Relaxed surfaces of Hf2AlSi2 (P4/mbm)

Miller indices refer to the conventional cell with roughly a = 6.5 Å, c = 3.9 Å. A slab's termination, or an adsorbate's site, needn't be the most stable one. Unless it was free, the lattice is the bulk crystal's, which may come from another functional.

A (211) slab (20 Al, 40 Hf and 40 Si atoms), relaxed in r2SCAN+rVV10 with the first 34 atoms held:
100
Lattice="10.0691 0 0 4.2927 14.0792 0 0 0 26.6444" pbc="T T F"
Si 2.487 0.767 11.291
Si 9.34 2.537 11.266
Si 9.668 7.807 11.291
Si 6.452 9.576 11.266
Hf 7.128 0.887 11.397
Hf 4.24 7.927 11.397
Al 2.862 5.268 12.158
Al 10.043 12.307 12.158
Hf 1.484 2.608 12.919
Hf 8.665 9.648 12.919
Si 6.125 2.728 13.025
Si 3.236 9.768 13.025
Si 9.34 0.959 13.05
Si 6.452 7.998 13.05
Hf 5.737 5.452 13.276
Al 8.612 6.584 13.322
Hf 12.918 12.492 13.276
Al 5.724 13.624 13.322
Hf 4.306 0.677 13.368
Hf 11.487 7.717 13.368
Si 3.918 3.401 13.62
Si 10.771 5.171 13.594
Si 11.099 10.441 13.62
Si 7.883 12.21 13.594
Hf 8.559 3.521 13.726
Hf 5.671 10.561 13.726
Al 7.181 0.862 14.487
Al 4.293 7.901 14.487
Hf 2.914 5.242 15.248
Hf 10.095 12.282 15.248
Si 10.771 3.593 15.379
Si 7.555 5.362 15.354
Si 7.883 10.632 15.379
Si 4.667 12.402 15.354
Al 0.198 0.429 7.688
Si 3.529 2.772 8.161
Si 10.436 4.397 8.192
Si 10.723 9.789 8.171
Si 7.539 11.456 8.184
Hf 5.794 4.198 8.517
Hf 12.989 11.221 8.535
Al 5.75 1.299 8.556
Al 2.847 8.326 8.575
Hf 2.953 0.17 8.675
Si 8.274 5.173 8.739
Si 4.986 6.856 8.747
Hf 10.116 7.186 8.723
Si 5.359 12.274 8.681
Si 12.248 13.88 8.702
Hf 8.514 2.457 8.806
Hf 5.605 9.521 8.832
Hf 9.943 12.315 9.113
Hf 2.735 5.279 9.156
Al 1.389 2.551 9.675
Al 8.579 9.616 9.66
Hf 7.249 7.018 10.406
Hf 4.364 14.002 10.627
Si 4.698 0.109 10.72
Si 5.02 5.418 10.729
Si 11.878 7.156 10.743
Si 12.202 12.448 10.731
Hf 4.279 2.832 10.905
Hf 11.45 9.861 10.915
Hf 10.083 5.047 11.013
Hf 7.15 12.102 10.993
Al 7.236 4.021 11.052
Al 4.328 11.046 11.055
Hf 10.029 1.083 15.631
Al 2.806 2.108 15.592
Al 10.008 9.163 15.59
Hf 5.764 3.297 15.74
Hf 7.185 8.107 15.652
Hf 12.955 10.348 15.73
Si 5.023 0.711 15.916
Si 5.345 6.02 15.925
Si 12.203 7.76 15.914
Si 12.527 13.052 15.901
Hf 9.971 6.206 16.018
Hf 7.086 13.19 16.238
Al 8.654 3.578 16.969
Al 5.756 10.592 16.985
Hf 7.308 0.85 17.489
Hf 4.393 7.894 17.531
Hf 1.529 3.672 17.838
Hf 8.73 10.687 17.812
Si 1.769 0.957 17.906
Si 2.088 6.328 17.942
Hf 4.219 13.022 17.922
Si 9.349 13.353 17.897
Hf 7.09 5.959 17.969
Si 8.977 7.935 17.963
Hf 4.249 1.931 18.127
Al 4.293 4.83 18.089
Hf 11.416 8.988 18.11
Al 11.488 11.882 18.069
Si 9.676 1.733 18.453
Si 6.514 3.357 18.483
Si 6.796 8.752 18.46
Si 3.612 10.419 18.473
Al 9.845 5.7 18.956

A (201) slab (10 Al, 20 Hf and 20 Si atoms), relaxed in r2SCAN+rVV10 with the first 14 atoms held:
50
Lattice="6.5947 0 0 0 10.0559 0 0 0 26.2287" pbc="T T F"
Si 0.842 3.016 11.261
Si 2.455 8.044 11.261
Si 4.14 1.959 12.479
Si 5.752 6.987 12.479
Hf 5.452 4.252 12.732
Hf 4.44 9.28 12.732
Al 0 1.406 13.114
Al 3.297 6.434 13.114
Hf 2.155 3.589 13.496
Hf 1.143 8.616 13.496
Si 2.455 0.854 13.75
Si 0.842 5.882 13.75
Si 4.14 4.824 14.968
Si 5.752 9.852 14.968
Si 5.752 1.182 7.326
Si 4.14 6.21 7.326
Hf 4.457 3.471 7.907
Hf 5.435 8.499 7.907
Al 3.298 0.713 8.035
Al 6.594 5.741 8.035
Si 0.829 0.136 8.609
Hf 1.18 2.832 8.557
Si 2.468 5.164 8.609
Hf 2.118 7.86 8.557
Si 5.782 4.138 10.007
Si 4.11 9.166 10.007
Hf 5.418 1.393 10.208
Hf 4.474 6.421 10.208
Al 3.312 3.615 10.661
Al 6.58 8.643 10.661
Hf 2.116 0.708 10.994
Hf 1.182 5.736 10.994
Hf 4.479 2.104 15.234
Hf 5.413 7.132 15.234
Al 0.015 4.225 15.568
Al 3.282 9.253 15.568
Hf 1.177 1.42 16.021
Hf 2.12 6.448 16.021
Si 2.484 3.703 16.221
Si 0.813 8.731 16.221
Si 5.766 2.676 17.62
Si 4.126 7.704 17.62
Hf 4.477 5.009 17.672
Hf 5.415 10.037 17.672
Al 3.296 2.099 18.194
Al 0.001 7.127 18.194
Hf 1.159 4.37 18.322
Hf 2.138 9.398 18.322
Si 0.843 1.631 18.903
Si 2.454 6.659 18.903

A (100) slab (8 Al, 16 Hf and 16 Si atoms), relaxed in r2SCAN+rVV10 with the first 14 atoms held:
40
Lattice="7.6091 0 0 3.822 6.5795 0 0 0 28.1894" pbc="T T F"
Hf 8.53 2.72 11.94
Hf 6.636 6.01 11.94
Hf 5.672 1.075 12.952
Hf 3.778 4.365 12.952
Si 0.73 0.42 13.252
Si 6.445 3.71 13.252
Al 2.858 1.645 14.095
Al 8.573 4.935 14.095
Si 4.986 2.87 14.937
Si 10.701 6.159 14.937
Hf 7.653 2.215 15.237
Hf 5.759 5.505 15.237
Hf 4.795 0.57 16.249
Hf 2.901 3.86 16.249
Al 8.566 4.93 7.694
Si 10.879 6.262 8.262
Si 5.133 2.954 8.365
Hf 7.648 2.293 8.701
Hf 5.824 5.462 8.701
Hf 4.888 0.622 9.631
Hf 2.993 3.914 9.631
Si 2.179 1.254 9.867
Si 7.888 4.54 10.041
Al 0.042 0.024 10.771
Al 5.738 3.303 10.818
Si 3.571 2.055 11.621
Si 9.337 5.374 11.648
Si 2.094 1.205 16.541
Si 7.86 4.524 16.568
Al 5.693 3.277 17.371
Al 11.389 6.555 17.419
Si 3.543 2.039 18.148
Si 9.252 5.325 18.323
Hf 8.438 2.665 18.558
Hf 6.543 5.958 18.558
Hf 5.607 1.118 19.488
Hf 3.783 4.287 19.488
Si 6.298 3.625 19.825
Si 0.552 0.318 19.927
Al 2.865 1.649 20.495

A (311) slab (12 Al, 24 Hf and 24 Si atoms), relaxed in r2SCAN+rVV10:
60
Lattice="7.6091 0 0 1.9285 11.8698 0 0 0 25.4055" pbc="T T F"
Si 8.055 3.342 7.707
Hf 0.269 0.718 7.79
Hf 2.972 2.561 7.791
Si 5.124 0.999 7.94
Si 2.609 9.886 7.938
Al 4.818 11.412 8.025
Al 3.938 5.405 8.15
Si 7.502 7.661 8.29
Hf 4.757 8.44 8.76
Hf 7.59 10.28 8.806
Hf 5.893 3.386 9.322
Hf 1.11 5.392 9.272
Si 6.057 6.093 9.337
Al 2.003 8.212 9.861
Si 6.39 0.783 9.978
Al 0.969 2.378 10.043
Si 3.161 3.865 10.002
Si 5.5 10.46 10.386
Hf 3.728 1.225 10.497
Hf 2.803 11.054 10.507
Hf 6.857 8.147 11.105
Hf 4.014 6.19 11.233
Si 4.149 8.813 11.409
Al 6.727 5.067 11.69
Si 1.26 6.521 11.709
Si 4.583 3.561 11.838
Al 7.666 10.926 11.8
Si 1.655 1.285 12.226
Hf 6.536 1.848 12.38
Hf 1.821 3.952 12.363
Hf 2.036 8.796 13.043
Hf 4.93 10.9 13.026
Si 2.202 11.463 13.18
Al 3.8 1.822 13.605
Si 6.883 9.187 13.567
Si 2.597 6.227 13.697
Al 4.739 7.681 13.715
Si 7.317 3.935 13.996
Hf 7.452 6.558 14.172
Hf 4.609 4.601 14.3
Hf 1.054 1.694 14.898
Hf 7.738 11.523 14.908
Si 5.966 2.288 15.02
Si 3.147 0.095 15.427
Si 8.305 8.883 15.404
Al 2.888 10.37 15.362
Al 1.854 4.536 15.544
Si 5.409 6.655 16.068
Hf 2.746 7.356 16.133
Hf 5.573 9.362 16.083
Hf 3.876 2.468 16.599
Hf 6.709 4.308 16.645
Si 3.964 5.087 17.116
Al 7.528 7.343 17.256
Al 6.648 1.336 17.38
Si 1.248 2.862 17.468
Si 6.342 11.749 17.465
Hf 1.659 0.16 17.615
Hf 8.493 10.187 17.615
Si 3.411 9.406 17.698

A (211) slab (10 Al, 20 Hf and 20 Si atoms), relaxed in r2SCAN+rVV10 with the first 17 atoms held:
50
Lattice="7.6091 0 0 3.822 9.3156 0 0 0 25.8835" pbc="T T F"
Hf 6.636 5.053 10.947
Hf 2.901 1.917 11.039
Al 6.68 8.143 10.993
Si 4.986 0.289 11.266
Si 7.843 2.592 11.291
Hf 9.494 6.932 11.397
Al 3.822 4.647 12.158
Hf 5.759 2.363 12.919
Si 7.41 6.702 13.025
Si 10.267 9.005 13.05
Al 0.964 1.151 13.322
Hf 4.743 7.377 13.276
Hf 8.617 4.241 13.368
Si 3.092 2.612 13.594
Si 5.95 4.916 13.62
Hf 7.6 9.255 13.726
Al 9.538 6.971 14.487
Al 7.331 0.304 7.679
Si 3.673 2.014 8.206
Si 6.39 4.308 8.184
Hf 5.926 6.954 8.509
Al 8.594 5.808 8.552
Si 2.096 0.297 8.705
Hf 8.571 2.788 8.683
Si 3.194 7.278 8.703
Hf 8.562 8.819 8.787
Hf 3.776 4.553 9.124
Al 5.767 2.266 9.689
Hf 0.099 0.036 10.631
Si 9.29 4.392 10.718
Si 4.51 6.7 10.727
Hf 3.878 4.674 15.314
Si 4.54 2.004 15.359
Si 5.498 9.049 15.35
Hf 6.575 0.372 15.639
Al 6.72 3.393 15.58
Hf 6.739 6.615 15.735
Si 8.849 4.93 15.918
Si 4.073 7.237 15.905
Hf 1.867 2.262 16.234
Al 3.767 0.039 16.977
Hf 9.593 7.082 17.496
Hf 4.772 2.814 17.796
Si 7.38 2.007 17.901
Si 2.559 4.408 17.918
Hf 4.767 8.86 17.919
Hf 7.399 4.667 18.11
Al 4.752 5.83 18.084
Si 5.862 0.3 18.455
Si 6.943 7.293 18.472

A (310) slab (10 Al, 20 Hf and 20 Si atoms), relaxed in r2SCAN+rVV10 with the first 16 atoms held:
50
Lattice="3.7958 0 0 0 20.8542 0 0 0 24.3618" pbc="T T F"
Hf 1.898 14.195 10.416
Hf 1.898 10.747 10.498
Si 0 4.148 10.606
Si 0 6.279 11.671
Hf 1.898 20.534 11.778
Hf 1.898 17.086 11.861
Al 0 2.085 12.181
Si 0 9.917 12.158
Al 0 12.513 12.181
Si 0 15.108 12.203
Hf 1.898 7.939 12.501
Hf 1.898 4.491 12.584
Si 0 18.746 12.691
Si 0 0.023 13.756
Hf 1.898 10.83 13.946
Hf 1.898 14.278 13.864
Si 0 18.679 7.591
Hf 1.898 12.49 7.757
Si 0 1.581 7.899
Si 0 6.871 7.897
Hf 1.898 8.767 7.999
Si 0 10.648 8.04
Al 0 14.654 8.041
Al 0 4.21 8.159
Hf 1.898 20.437 8.321
Hf 1.898 17.009 8.396
Si 0 12.505 9.634
Hf 1.898 2.541 9.734
Hf 1.898 5.948 9.654
Si 0 0.557 10.083
Al 0 8.348 10.122
Si 0 16.19 10.08
Al 0 18.787 10.11
Al 0 16.677 14.24
Si 0 3.614 14.279
Al 0 6.238 14.251
Si 0 8.835 14.282
Hf 1.898 1.63 14.628
Si 0 12.521 14.728
Hf 1.898 19.078 14.708
Hf 1.898 4.588 16.041
Hf 1.898 8.016 15.966
Al 0 20.816 16.203
Al 0 10.371 16.321
Si 0 14.377 16.322
Hf 1.898 16.258 16.363
Si 0 2.59 16.463
Si 0 18.154 16.465
Hf 1.898 12.535 16.605
Si 0 6.346 16.771

A (210) slab (16 Al, 32 Hf and 32 Si atoms), relaxed in r2SCAN+rVV10 with the first 30 atoms held:
80
Lattice="7.5916 0 0 0 14.7462 0 0 0 26.7969" pbc="T T F"
Hf 1.898 2.891 11.413
Hf 5.694 2.891 11.413
Hf 1.898 9.359 11.865
Hf 5.694 9.359 11.865
Al 0 11.797 11.924
Al 3.796 11.797 11.924
Hf 1.898 14.235 11.982
Hf 5.694 14.235 11.982
Hf 1.898 5.957 12.435
Hf 5.694 5.957 12.435
Si 0 7.718 13.022
Si 3.796 7.718 13.022
Si 0 4.047 13.054
Si 3.796 4.047 13.054
Al 0 1.475 13.398
Al 3.796 1.475 13.398
Si 0 13.648 13.743
Si 3.796 13.648 13.743
Si 0 9.978 13.775
Si 3.796 9.978 13.775
Hf 1.898 11.738 14.362
Hf 5.694 11.738 14.362
Hf 1.898 3.46 14.815
Hf 5.694 3.46 14.815
Al 0 5.898 14.873
Al 3.796 5.898 14.873
Hf 1.898 8.337 14.932
Hf 5.694 8.337 14.932
Hf 1.898 0.058 15.384
Hf 5.694 0.058 15.384
Al 0 13.376 7.684
Si 0 10.679 7.799
Si 3.796 10.617 7.851
Si 0 6.877 7.982
Si 3.796 6.881 7.99
Hf 1.888 8.716 8.491
Hf 5.704 8.716 8.491
Hf 1.803 0.587 8.945
Hf 5.789 0.587 8.945
Al 0 2.93 8.984
Al 3.796 2.902 8.961
Hf 1.896 5.314 8.991
Hf 5.695 5.314 8.991
Hf 1.932 11.876 9.429
Hf 5.659 11.876 9.429
Si 3.796 13.707 9.885
Si 3.796 9.943 10.096
Si 0 9.993 10.076
Si 0 13.639 10.133
Al 3.796 7.342 10.462
Al 0 7.356 10.458
Si 3.796 1.117 10.817
Si 0 4.783 10.788
Si 3.796 4.779 10.784
Si 0 1.137 10.863
Si 3.796 1.812 15.934
Si 0 1.832 15.98
Si 0 12.916 16.013
Si 3.796 12.912 16.009
Al 3.796 10.339 16.339
Al 0 10.354 16.335
Si 3.796 4.057 16.663
Si 3.796 7.702 16.721
Si 0 7.752 16.701
Si 0 3.989 16.912
Hf 1.864 5.819 17.368
Hf 5.728 5.819 17.368
Al 0 0.047 17.836
Al 3.796 0.019 17.813
Hf 1.9 12.381 17.805
Hf 5.692 12.381 17.805
Hf 1.993 2.362 17.852
Hf 5.599 2.362 17.852
Hf 1.908 8.979 18.306
Hf 5.683 8.979 18.306
Si 0 10.814 18.807
Si 3.796 10.819 18.815
Si 0 7.078 18.946
Si 3.796 7.017 18.998
Al 3.796 4.319 19.113

A (100) slab (4 Al, 8 Hf and 8 Si atoms), relaxed in r2SCAN+rVV10 with the first 7 atoms held:
20
Lattice="3.7958 0 0 0 6.5947 0 0 0 27.3472" pbc="T T F"
Si 0 4.14 11.64
Hf 1.898 2.155 11.94
Hf 1.898 5.452 12.952
Si 0 0.842 13.252
Al 0 3.297 14.095
Si 0 5.752 14.937
Hf 1.898 1.143 15.237
Al 0 3.408 7.623
Si 0 5.972 8.244
Hf 1.898 1.307 8.503
Hf 1.898 4.598 9.669
Si 0 2.512 9.95
Al 0 0.051 10.756
Hf 1.898 4.528 16.392
Si 0 2.531 16.54
Al 0 6.579 17.365
Si 0 3.98 18.431
Hf 1.898 2.001 18.467
Hf 1.898 5.533 19.371
Si 0 0.698 19.837
